Relaxed structures from a DFT study of an extra C atom in amorphous WSi2

They can include metastable forms, forms that only their symmetry keeps from distorting, and reference structures, such as a clean host or a free molecule. Many lattices were held, and may come from another functional. Learned potentials proposed many of the starting structures, and made any amorphous part.

A cell of the glass with one added C atom (1 C, 72 Si and 36 W atoms), relaxed in r2SCAN:
109
Lattice="11.4671 0.0241 0.0447 0.0233 11.587 -0.0918 0.0459 -0.0916 11.9189" pbc="T T T"
Si 7.811 7.26 0.122
W 7.417 4.037 0.21
Si 5.22 2.51 0.32
Si 3.961 10.042 0.53
W 10.23 3.267 0.703
Si 0.215 5.569 0.746
Si 5.461 7.305 0.683
Si 3.405 0.918 0.859
Si 0.692 10.723 0.852
Si 7.808 1.762 1.146
Si 3.099 7.744 1.084
Si 0.618 8.015 1.242
W 5.718 0.136 1.476
W 1.07 1.625 1.581
Si 2.523 3.681 1.675
Si 9.191 5.359 1.846
Si 7.421 9.694 1.944
W 9.315 7.923 2.056
Si 9.905 10.543 2.087
Si 5.91 3.858 2.317
W 6.753 6.129 2.428
Si 10.112 1.406 2.475
W 1.899 6.079 2.571
W 5.055 8.968 2.599
W 11.379 4.073 2.973
W 4.072 2.215 3.091
W 8.379 3.242 3.128
Si 4.338 6.635 3.09
Si 1.153 11.489 3.228
Si 6.598 1.482 3.343
W 0.262 9.182 3.348
Si 10.742 6.555 3.482
Si 4.712 11.263 3.634
Si 3.531 4.408 3.846
Si 7.358 8.119 3.838
Si 2.788 9.662 3.752
Si 1.702 2.373 3.9
Si 9.407 9.349 4.306
W 7.178 10.809 4.264
Si 8.383 5.386 4.535
Si 8.701 1.177 4.82
Si 1.336 4.763 4.791
Si 5.758 5.561 4.876
Si 1.035 7.161 4.902
Si 6.345 3.298 4.96
Si 4.3 8.296 5.023
Si 10.471 3.014 5.061
W 2.754 0.276 5.162
Si 0.296 10.865 5.47
Si 4.22 2.183 5.641
W 3.35 6.075 5.723
W 10.554 5.604 5.769
Si 6.666 9.065 5.987
Si 5.531 0.209 6.056
Si 1.12 1.997 6.202
W 1.998 8.941 6.218
W 8.421 3.368 6.303
Si 9.373 8.13 6.312
Si 8.554 10.776 6.41
W 7.422 6.534 6.534
W 10.307 1.017 6.841
Si 3.837 3.867 7.069
Si 1.018 4.35 7.069
Si 3.79 10.587 7.058
Si 0.07 7.474 7.216
W 4.883 8.346 7.473
Si 5.146 5.935 7.576
W 1.607 0.073 7.729
Si 9.136 5.206 7.721
W 10.712 9.885 7.758
W 5.795 2.263 7.879
Si 8.097 1.491 8.021
Si 2.706 7.272 7.991
Si 6.988 4.462 8.165
W 7.785 9.166 8.244
Si 6.015 10.991 8.304
Si 10.024 3.094 8.503
Si 3.491 1.406 8.741
W 0.989 2.476 8.733
Si 1.471 9.423 8.734
W 2.566 4.94 8.908
W 11.165 5.517 8.925
Si 9.902 7.938 9.091
Si 8.9 11.218 9.176
C 4.63 5.39 9.338
Si 11.11 0.445 9.369
Si 4.562 3.524 9.572
Si 6.261 7.763 9.552
W 8.165 6.219 9.683
Si 4.337 9.511 9.896
Si 2.598 11.241 10.063
Si 6.754 2.274 10.232
Si 1.361 6.842 10.204
Si 11.038 9.696 10.427
W 5.057 0.442 10.485
Si 9.057 2.408 10.597
W 4.033 7.033 10.588
Si 0.694 4.117 10.722
Si 6.021 5.453 10.653
Si 9.761 4.948 11.009
Si 0.447 1.815 11.111
W 2.859 2.654 11.07
W 1.922 9.095 11.177
Si 7.457 -0.064 11.365
W 10.508 7.357 11.397
W 6.322 9.348 11.563
W 10.012 0.243 11.718
Si 2.749 5.149 11.746
Si 8.976 9.439 11.856

A cell of the glass after its guest was taken out (72 Si and 36 W atoms), relaxed in r2SCAN:
108
Lattice="11.4671 0.0241 0.0447 0.0233 11.587 -0.0918 0.0459 -0.0916 11.9189" pbc="T T T"
Si 7.833 7.219 0.191
W 7.499 4.009 0.316
Si 5.269 2.425 0.365
Si 4.011 9.935 0.471
Si 3.321 0.696 0.682
W 10.221 3.258 0.711
Si 5.476 7.272 0.661
Si 0.135 5.594 0.771
Si 0.722 10.688 0.8
Si 3.109 7.697 1.056
Si 7.803 1.71 1.21
Si 0.631 8.03 1.23
W 5.71 0.081 1.457
W 1.029 1.56 1.536
Si 2.233 3.777 1.689
Si 9.171 5.322 1.934
Si 7.416 9.688 1.936
W 9.328 7.926 2.075
Si 9.91 10.534 2.088
Si 5.865 3.828 2.313
Si 10.078 1.369 2.456
W 6.732 6.093 2.469
W 1.862 6.11 2.569
W 5.06 8.943 2.578
W 3.907 2.163 2.753
W 11.314 4.036 2.995
Si 4.308 6.636 3.097
W 8.33 3.193 3.213
Si 1.143 11.473 3.217
W 0.256 9.192 3.348
Si 6.45 1.528 3.369
Si 10.739 6.523 3.49
Si 4.678 11.237 3.587
Si 3.494 4.361 3.688
Si 2.769 9.669 3.741
Si 1.639 2.329 3.85
Si 7.342 8.114 3.849
Si 9.398 9.348 4.328
W 7.157 10.841 4.256
Si 8.327 5.403 4.59
Si 1.3 4.753 4.769
Si 8.65 1.2 4.888
Si 5.714 5.555 4.883
Si 1.006 7.17 4.898
Si 4.27 8.291 4.981
W 2.782 0.314 5.132
Si 10.446 2.996 5.099
Si 6.418 3.333 5.195
Si 4.293 2.27 5.314
Si 0.322 10.889 5.477
W 3.313 6.046 5.591
W 10.525 5.597 5.782
Si 5.469 0.265 6.004
Si 6.624 9.117 5.988
Si 1.121 2.021 6.215
W 1.991 8.951 6.202
Si 9.314 8.108 6.32
W 8.439 3.386 6.428
Si 8.549 10.794 6.397
W 7.348 6.535 6.588
W 10.318 1.022 6.88
Si 0.987 4.363 7.043
Si 3.916 3.708 7.093
Si 3.84 10.582 7.093
Si 0.047 7.47 7.2
W 4.856 8.275 7.414
Si 4.934 5.844 7.573
W 1.669 0.109 7.744
W 10.71 9.9 7.738
Si 9.107 5.254 7.782
Si 2.675 7.274 7.939
W 5.857 2.346 8.013
Si 8.134 1.492 8.087
W 7.776 9.204 8.23
Si 6.923 4.576 8.306
Si 6.197 11.245 8.253
Si 10.055 3.132 8.549
Si 1.463 9.423 8.699
W 1.044 2.532 8.766
W 2.648 5.004 8.755
Si 3.495 1.592 8.858
W 11.165 5.512 8.936
Si 9.911 7.97 9.082
Si 8.979 11.21 9.216
Si 11.199 0.446 9.387
Si 6.244 7.696 9.46
Si 4.641 3.917 9.723
W 8.201 6.291 9.744
Si 4.438 9.437 9.791
Si 2.742 11.094 9.921
Si 1.389 6.738 10.236
Si 6.773 2.325 10.306
Si 11.072 9.685 10.417
W 5.081 0.465 10.488
W 4.056 6.957 10.534
Si 9.084 2.381 10.614
Si 0.77 4.177 10.726
Si 6.107 5.4 10.76
Si 9.79 4.939 11.007
Si 0.464 1.885 11.107
W 1.971 9.017 11.123
W 2.93 2.748 11.242
Si 7.499 11.505 11.298
W 10.512 7.366 11.389
W 6.357 9.297 11.51
W 10.057 0.22 11.696
Si 2.826 5.171 11.741
Si 9.003 9.425 11.86

A cell of the glass with one added C atom (1 C, 72 Si and 36 W atoms), relaxed in r2SCAN:
109
Lattice="11.4671 0.0241 0.0447 0.0233 11.587 -0.0918 0.0459 -0.0916 11.9189" pbc="T T T"
Si 7.791 7.245 0.089
W 7.394 4.024 0.198
Si 5.21 2.484 0.349
Si 3.939 10.068 0.541
W 10.254 3.274 0.688
Si 0.244 5.553 0.743
Si 5.445 7.313 0.686
Si 0.63 10.697 0.858
Si 3.396 0.912 0.951
Si 7.87 1.776 1.127
Si 3.083 7.745 1.082
Si 0.597 7.997 1.241
W 5.703 0.122 1.558
W 1.058 1.633 1.582
Si 2.544 3.67 1.704
Si 9.207 5.362 1.797
Si 7.409 9.607 1.895
W 9.308 7.884 2.041
Si 5.871 3.899 2.236
Si 9.771 10.54 2.192
W 6.753 6.135 2.402
Si 10.148 1.434 2.461
W 1.9 6.082 2.59
W 5.04 8.995 2.601
W 11.369 4.07 2.996
W 8.415 3.278 3.089
Si 4.335 6.645 3.073
W 4.132 2.235 3.175
Si 1.101 11.469 3.185
Si 6.704 1.46 3.273
W 0.229 9.17 3.335
Si 10.723 6.543 3.486
Si 2.763 9.689 3.719
Si 7.366 8.089 3.844
Si 1.711 2.397 3.901
Si 3.518 4.421 3.893
Si 4.795 11.238 3.869
W 7.308 10.803 4.18
Si 9.429 9.266 4.349
Si 8.346 5.434 4.514
Si 6.235 3.342 4.629
Si 8.915 1.144 4.686
Si 1.324 4.785 4.802
Si 5.75 5.63 4.892
Si 1.016 7.179 4.903
Si 4.274 8.323 5.004
W 2.654 0.276 5.122
Si 10.459 3.072 5.117
Si 0.26 10.854 5.461
Si 6.663 1.116 5.821
Si 4.251 1.985 5.787
W 10.514 5.598 5.769
W 3.353 6.085 5.759
Si 6.691 9.12 5.95
Si 1.124 2.026 6.213
W 8.249 3.276 6.192
W 1.993 8.976 6.214
Si 9.369 8.105 6.35
Si 8.555 10.776 6.453
W 7.394 6.552 6.556
W 10.305 1.042 6.838
Si 3.837 10.757 6.873
Si 3.839 3.841 7.04
Si 1.031 4.37 7.066
Si 0.065 7.46 7.226
W 4.886 8.471 7.441
Si 5.13 6 7.598
W 1.554 0.055 7.713
Si 9.08 5.098 7.694
W 10.71 9.881 7.776
W 5.765 2.109 7.96
Si 2.729 7.318 7.986
Si 8.106 1.355 8.078
Si 6.907 4.409 8.13
W 7.772 9.14 8.257
Si 5.92 10.92 8.365
Si 10.018 3.025 8.506
W 0.999 2.478 8.73
Si 1.478 9.418 8.739
Si 3.456 1.337 8.764
W 2.578 4.972 8.897
W 11.123 5.478 8.905
Si 9.882 7.917 9.093
C 4.631 5.39 9.336
Si 8.881 11.119 9.291
Si 11.071 0.456 9.367
Si 4.513 3.512 9.549
Si 6.241 7.744 9.547
W 8.14 6.182 9.649
Si 4.3 9.515 9.917
Si 2.528 11.259 10.1
Si 1.337 6.821 10.196
Si 6.721 2.226 10.294
Si 11.029 9.682 10.429
W 5.01 0.401 10.584
Si 9.044 2.393 10.617
W 4.026 7.029 10.596
Si 0.698 4.112 10.701
Si 6.008 5.43 10.656
Si 9.746 4.937 11
Si 0.448 1.8 11.111
W 2.862 2.623 11.104
W 1.9 9.086 11.185
W 10.496 7.335 11.393
Si 7.424 -0.067 11.452
W 6.307 9.342 11.564
Si 2.746 5.131 11.743
W 9.99 0.223 11.757
Si 8.968 9.418 11.858

A cell of the glass with one added C atom (1 C, 72 Si and 36 W atoms), relaxed in r2SCAN:
109
Lattice="11.6974 -0.0745 -0.1425 -0.0746 11.8536 -0.1595 -0.1432 -0.1586 11.5846" pbc="T T T"
W 6.974 0.327 -0.058
Si 1.597 11.431 -0.128
W 10.724 3.064 -0.03
W 3.982 10.639 -0.004
W 4.436 4.204 0.115
W 1.566 5.345 0.195
Si 6.431 5.634 0.232
W 11.536 7.884 0.307
Si 6.7 3.004 0.366
Si 10.499 10.221 0.505
W 5.537 7.933 0.665
Si 9.234 1.061 0.84
W 3.026 1.577 1.06
W 8.613 6.564 1.128
W 2.584 8.195 1.225
Si 7.69 9.033 1.203
Si 10.891 5.339 1.259
Si 1.153 3.067 1.398
W 0.07 0.524 1.661
Si 8.747 3.882 1.655
Si 3.821 6.123 1.688
Si 5.141 0.471 1.773
Si 4.94 2.847 2.205
Si 9.946 8.418 2.216
Si 4.591 9.436 2.305
Si 0.603 9.803 2.302
Si 10.656 2.471 2.416
W 8.759 10.925 2.39
W 2.721 11.166 2.4
W 7.296 1.756 2.461
Si 1.255 6.364 2.489
W 2.866 4.151 2.831
Si 6.618 7.378 2.777
Si 1.697 1.48 3.368
Si 6.497 11.093 3.363
Si 10.832 11.678 3.613
Si 8.326 5.852 3.67
W 10.81 6.226 3.707
Si 2.752 8.305 3.706
Si 6.8 3.597 4.014
W 9.358 3.51 4.15
Si 0.532 4.257 4.236
Si 8.17 9.326 4.276
W 10.654 9.288 4.404
Si 8.587 0.953 4.48
Si 5.256 5.349 4.563
Si 2.715 5.955 4.622
Si 1.587 10.337 4.585
W 4.465 10.03 4.739
Si 3.469 0.548 4.789
W 5.913 1.265 4.847
Si 4.121 3.015 4.772
Si 11.037 2.042 5.241
W 6.74 7.411 5.223
Si 0.796 7.739 5.173
Si 9.285 7.416 5.477
Si 4.326 7.562 5.477
W 1.788 2.536 5.691
Si 10.173 5.151 5.972
Si 9.367 10.871 5.991
Si 7.885 2.905 6.078
C 4.7 4.357 6.124
Si 6.641 9.877 6.078
W 0.024 11.755 6.101
W 1.095 5.636 6.492
Si 5.118 11.673 6.673
Si 5.493 2.685 6.846
Si 11.103 9.232 6.835
W 2.561 11.373 6.809
Si 6.136 5.459 6.937
W 7.723 0.588 7.034
Si 3.123 4.294 7.126
Si 3.6 9.188 7.119
Si 0.023 3.619 7.442
Si 10.157 1.348 7.451
Si 3.335 6.782 7.559
Si 3.442 1.81 7.677
W 8.501 6.462 7.725
Si 6.418 8.075 7.78
Si 1.037 1.503 7.943
Si 11.036 6.636 7.935
W 1.365 8.266 8.125
Si 9.542 4.197 8.251
W 7.174 3.533 8.362
W 10.054 10.864 8.445
Si 8.676 8.809 8.611
W 6.755 10.623 8.561
Si 0.864 10.833 8.553
Si 4.233 10.918 8.931
Si 4.557 3.775 9.178
Si 6.525 1.279 9.286
W 4.445 8.433 9.317
W 5.522 6.007 9.399
W 8.986 1.069 9.703
W 2.498 0.731 9.763
Si 0.287 3.892 9.774
Si 11.392 9.103 9.776
Si 0.811 6.73 9.967
Si 7.854 5.696 10.057
Si 11.55 0.892 10.327
W 10.288 5.493 10.31
Si 8.46 3.444 10.532
Si 2.123 8.976 10.501
Si 8.587 10.495 10.518
Si 2.332 3.001 10.673
Si 9.18 7.855 10.763
Si 6.092 9.657 10.827
Si 4.669 1.432 10.884
Si 3.393 6.522 10.864

A cell of the glass after its guest was taken out (72 Si and 36 W atoms), relaxed in r2SCAN:
108
Lattice="11.6974 -0.0745 -0.1425 -0.0746 11.8536 -0.1595 -0.1432 -0.1586 11.5846" pbc="T T T"
W 10.668 3.054 -0.061
Si 1.588 11.413 -0.1
W 3.958 10.612 0.007
W 4.404 4.201 0.116
W 1.522 5.32 0.196
Si 6.405 5.646 0.238
W 11.577 7.886 0.264
Si 6.663 3.027 0.362
Si 10.506 10.204 0.477
W 5.582 7.969 0.653
Si 9.195 1.07 0.823
W 3.004 1.556 1.039
W 8.608 6.58 1.13
Si 10.886 5.357 1.262
W 2.628 8.133 1.272
Si 7.666 9.011 1.309
Si 1.098 3.007 1.355
Si 8.709 3.92 1.645
W 0.047 0.519 1.653
Si 5.133 0.47 1.736
Si 3.988 6.079 1.846
Si 4.894 2.837 2.204
Si 9.982 8.407 2.208
Si 4.621 9.443 2.324
Si 0.622 9.779 2.311
Si 10.573 2.457 2.393
W 8.759 10.943 2.378
W 2.731 11.149 2.404
W 7.272 1.791 2.461
Si 1.277 6.312 2.498
W 2.769 4.058 2.804
Si 6.451 7.159 2.836
Si 1.698 1.48 3.343
Si 6.472 11.149 3.336
Si 10.831 11.689 3.596
Si 8.351 5.909 3.698
W 10.84 6.242 3.734
Si 2.814 8.224 3.753
Si 6.749 3.623 4.045
W 9.331 3.549 4.145
Si 0.551 4.271 4.245
Si 8.23 9.373 4.269
Si 5.433 5.558 4.381
W 10.709 9.302 4.398
Si 8.575 0.968 4.464
Si 1.618 10.311 4.589
Si 2.945 5.795 4.659
W 4.467 10.057 4.75
Si 3.45 0.559 4.787
Si 4.09 3.051 4.799
W 5.898 1.3 4.867
Si 11.005 2.055 5.22
Si 0.87 7.73 5.182
W 6.844 7.59 5.293
Si 9.361 7.457 5.51
Si 4.414 7.596 5.506
W 1.753 2.483 5.706
Si 10.193 5.153 5.975
Si 9.327 10.862 6.007
Si 7.852 2.925 6.052
Si 6.66 9.981 6.117
W -0.016 11.747 6.085
W 1.167 5.58 6.492
Si 5.069 11.705 6.688
Si 11.141 9.225 6.838
W 2.513 11.355 6.808
Si 5.438 2.53 6.942
Si 6.326 5.625 6.883
W 7.681 0.618 7.023
Si 3.203 4.151 7.002
Si 3.599 9.187 7.128
Si 10.128 1.357 7.43
Si 0.037 3.613 7.442
Si 3.458 6.693 7.535
Si 3.386 1.733 7.732
W 8.54 6.49 7.772
Si 6.407 8.139 7.81
Si 11.082 6.584 7.924
Si 0.981 1.462 7.953
W 1.408 8.189 8.077
Si 9.53 4.183 8.238
W 7.104 3.647 8.278
W 10.034 10.865 8.423
Si 8.65 8.843 8.643
W 6.729 10.652 8.592
Si 0.848 10.788 8.561
Si 4.205 10.937 8.953
Si 4.55 3.883 9.106
Si 6.506 1.356 9.249
W 4.401 8.458 9.343
W 5.517 6.084 9.415
W 8.966 1.102 9.687
Si 11.36 9.019 9.67
W 2.444 0.7 9.776
Si 0.268 3.853 9.776
Si 0.852 6.659 9.936
Si 7.842 5.712 10.079
Si 11.515 0.874 10.319
W 10.289 5.478 10.305
Si 8.388 3.455 10.506
Si 2.066 8.928 10.543
Si 8.585 10.532 10.52
Si 2.32 2.986 10.654
Si 9.194 7.825 10.739
Si 4.632 1.473 10.851
Si 3.415 6.492 10.948
Si 6.097 9.696 10.85
W 6.809 0.226 11.483

A cell of the glass with one added C atom (1 C, 72 Si and 36 W atoms), relaxed in r2SCAN:
109
Lattice="11.6505 0.2769 -0.0096 0.2803 11.5556 -0.0369 -0.0101 -0.035 11.7562" pbc="T T T"
Si 10.436 0.833 0.129
Si 7.963 1.096 0.118
Si 6.33 6.853 0.238
Si 2.433 9.567 0.311
Si 5.76 4.184 0.541
W 11.641 3.091 0.749
Si 5.097 10.917 0.651
Si 1.541 5.04 0.764
Si 11.385 9.681 0.78
Si 8.819 7.534 0.91
W 3.336 3.101 1.006
Si 9.053 3.069 1.006
Si 10.279 5.127 0.979
W 4.022 5.984 1.089
W 1.131 11.482 1.23
W 7.008 9.272 1.357
W 7.853 5.217 1.511
W 11.409 7.161 1.472
Si 9.265 10.377 1.488
Si 5.351 1.845 1.936
Si 2.178 7.487 1.895
Si 7.289 11.672 1.907
Si 3.227 0.602 2.058
Si 4.625 8.463 2.261
Si 1.505 2.307 2.632
W 9.516 1.284 2.672
Si 6.028 6.618 2.669
Si 2.307 9.786 2.803
Si 10.361 8.673 2.941
W 5.545 4.064 2.986
Si 10.94 3.681 3.182
Si 3.157 4.836 3.239
Si 7.966 3.32 3.28
Si 11.663 10.897 3.343
Si 0.851 5.632 3.369
Si 9.62 5.759 3.417
Si 6.098 10.173 3.613
W 8.663 10.127 3.915
W 3.803 2.318 3.98
W 6.538 1.161 4.119
W 0.948 8.075 4.093
W 1.911 0.369 4.256
Si 11.273 1.646 4.607
W 7.152 5.538 4.643
W 3.935 9.327 4.694
W 1.345 3.562 4.76
Si 7.979 7.915 4.862
Si 2.944 6.974 4.977
Si 9.033 0.759 5.129
Si 5.327 7.226 5.14
Si 4.358 0.211 5.287
Si 10.282 8.605 5.321
Si 5.936 3.22 5.52
W 4.148 4.94 5.603
Si 0.405 5.936 5.74
Si 8.507 3.667 5.785
Si 7.299 10.94 5.785
W 11.466 10.706 5.883
Si 10.83 3.961 6.021
W 9.588 6.37 6.123
Si 1.823 8.833 6.284
Si 3.095 2.74 6.46
C 7.856 5.311 6.62
Si 5.556 9.216 6.571
Si 2.276 11.141 6.573
W 0.573 1.788 6.905
W 7.552 1.678 7.024
Si 2.252 5.511 7.129
Si 9.376 11.087 7.24
W 6.85 7.041 7.276
W 3.752 7.693 7.39
Si 5.245 0.508 7.501
Si 9.882 2.246 7.938
Si 4.828 5.493 7.944
Si 8.971 8.221 7.908
Si 11.334 9.177 7.948
W 7.245 10.229 8.127
Si 10.947 6.518 8.203
Si 11.525 11.655 8.206
W 8.718 4.485 8.314
Si 6.438 3.341 8.531
Si 3.964 2.175 8.713
Si 1.562 7.723 8.678
Si 0.188 3.384 8.754
Si 2.251 0.056 8.929
Si 5.418 8.72 9.01
Si 6.754 1.073 9.492
Si 2.127 5.226 9.482
Si 6.728 5.641 9.508
Si 3.093 9.343 9.533
W 9.137 0.523 9.679
Si 9.499 9.621 9.855
W 4.856 11.441 9.915
W 0.418 1.221 10.114
W 4.583 4.21 10.079
Si 3.986 6.651 10.068
W 7.598 7.978 10.16
W 0.484 9.83 10.155
Si 10.003 3.11 10.37
W 11.368 5.459 10.419
Si 1.91 3.147 10.721
W 7.482 3.247 10.802
Si 8.781 5.678 10.807
Si 10.964 7.876 10.842
Si 6.876 10.244 10.818
W 1.821 7.248 11.145
Si 5.092 1.964 11.175
Si 2.625 0.894 11.392
W 4.668 8.626 11.407

A cell of the glass after its guest was taken out (72 Si and 36 W atoms), relaxed in r2SCAN:
108
Lattice="11.6505 0.2769 -0.0096 0.2803 11.5556 -0.0369 -0.0101 -0.035 11.7562" pbc="T T T"
Si 10.435 0.754 0.114
Si 7.956 1.055 0.11
Si 6.27 6.804 0.133
Si 2.386 9.536 0.296
Si 5.717 4.186 0.517
Si 5.063 10.921 0.643
W 11.644 3.064 0.736
Si 1.532 5.02 0.803
Si 11.355 9.632 0.832
Si 10.265 5.074 0.916
Si 8.754 7.516 0.915
Si 9.048 3.023 1.006
W 3.32 3.11 0.996
W 4.036 6.01 1.095
W 1.113 11.453 1.24
W 7.84 5.159 1.438
W 6.963 9.27 1.365
W 11.356 7.109 1.533
Si 9.24 10.334 1.538
Si 5.357 1.889 1.92
Si 2.135 7.462 1.913
Si 7.277 11.676 1.913
Si 3.221 0.626 2.042
Si 4.564 8.451 2.246
Si 6.264 6.828 2.581
W 9.544 1.247 2.668
Si 1.506 2.327 2.651
Si 2.298 9.774 2.806
W 5.544 4.147 2.987
Si 10.327 8.634 3.004
Si 10.93 3.613 3.194
Si 3.152 4.849 3.23
Si 8.001 3.308 3.278
Si 9.649 5.683 3.299
Si 0.847 5.631 3.436
Si 11.678 10.867 3.368
Si 6.094 10.181 3.627
W 3.835 2.358 3.967
W 8.644 10.105 3.963
W 6.552 1.204 4.106
W 0.935 8.06 4.111
W 1.928 0.375 4.239
W 7.278 5.533 4.48
Si 11.302 1.609 4.632
W 3.933 9.344 4.695
W 1.356 3.577 4.791
Si 2.983 6.99 4.936
Si 7.916 7.932 5
Si 9.038 0.748 5.117
Si 5.389 7.229 5.114
Si 4.375 0.242 5.272
Si 10.286 8.493 5.389
Si 6.076 3.319 5.513
W 4.214 4.969 5.576
Si 0.263 5.982 5.796
Si 7.277 10.991 5.797
Si 8.52 3.841 5.884
W 11.463 10.652 5.897
Si 10.846 3.902 6.038
W 9.378 6.228 6.264
Si 1.805 8.766 6.298
Si 3.15 2.767 6.426
Si 2.316 11.066 6.522
Si 5.548 9.23 6.582
W 0.636 1.724 6.927
W 7.593 1.741 7.006
Si 2.228 5.483 7.051
Si 9.376 11.075 7.229
W 6.858 7.147 7.328
W 3.767 7.67 7.357
Si 5.279 0.577 7.481
Si 9.92 2.178 7.896
Si 4.873 5.503 7.904
Si 8.964 8.228 7.956
Si 11.345 9.102 7.978
W 7.244 10.256 8.129
Si 10.833 6.475 8.248
Si 11.539 11.583 8.226
Si 6.511 3.395 8.51
W 8.944 4.454 8.486
Si 3.963 2.21 8.668
Si 0.089 3.372 8.716
Si 2.305 0.309 8.809
Si 1.661 7.81 8.761
Si 5.371 8.763 8.994
Si 2.114 5.197 9.424
Si 6.772 5.657 9.428
Si 6.759 1.082 9.479
Si 3.056 9.557 9.557
W 9.135 0.505 9.678
Si 9.476 9.615 9.901
W 4.855 11.46 9.91
W 4.613 4.239 10.034
Si 3.934 6.687 9.986
W 0.403 1.198 10.106
W 7.561 7.994 10.161
W 0.429 9.8 10.209
Si 9.998 3.011 10.381
W 11.391 5.455 10.426
Si 1.874 3.152 10.717
W 7.466 3.213 10.807
Si 8.785 5.712 10.788
Si 6.865 10.271 10.82
Si 10.948 7.846 10.885
Si 5.078 1.984 11.157
W 1.798 7.185 11.185
Si 2.611 0.898 11.39
W 4.622 8.643 11.383
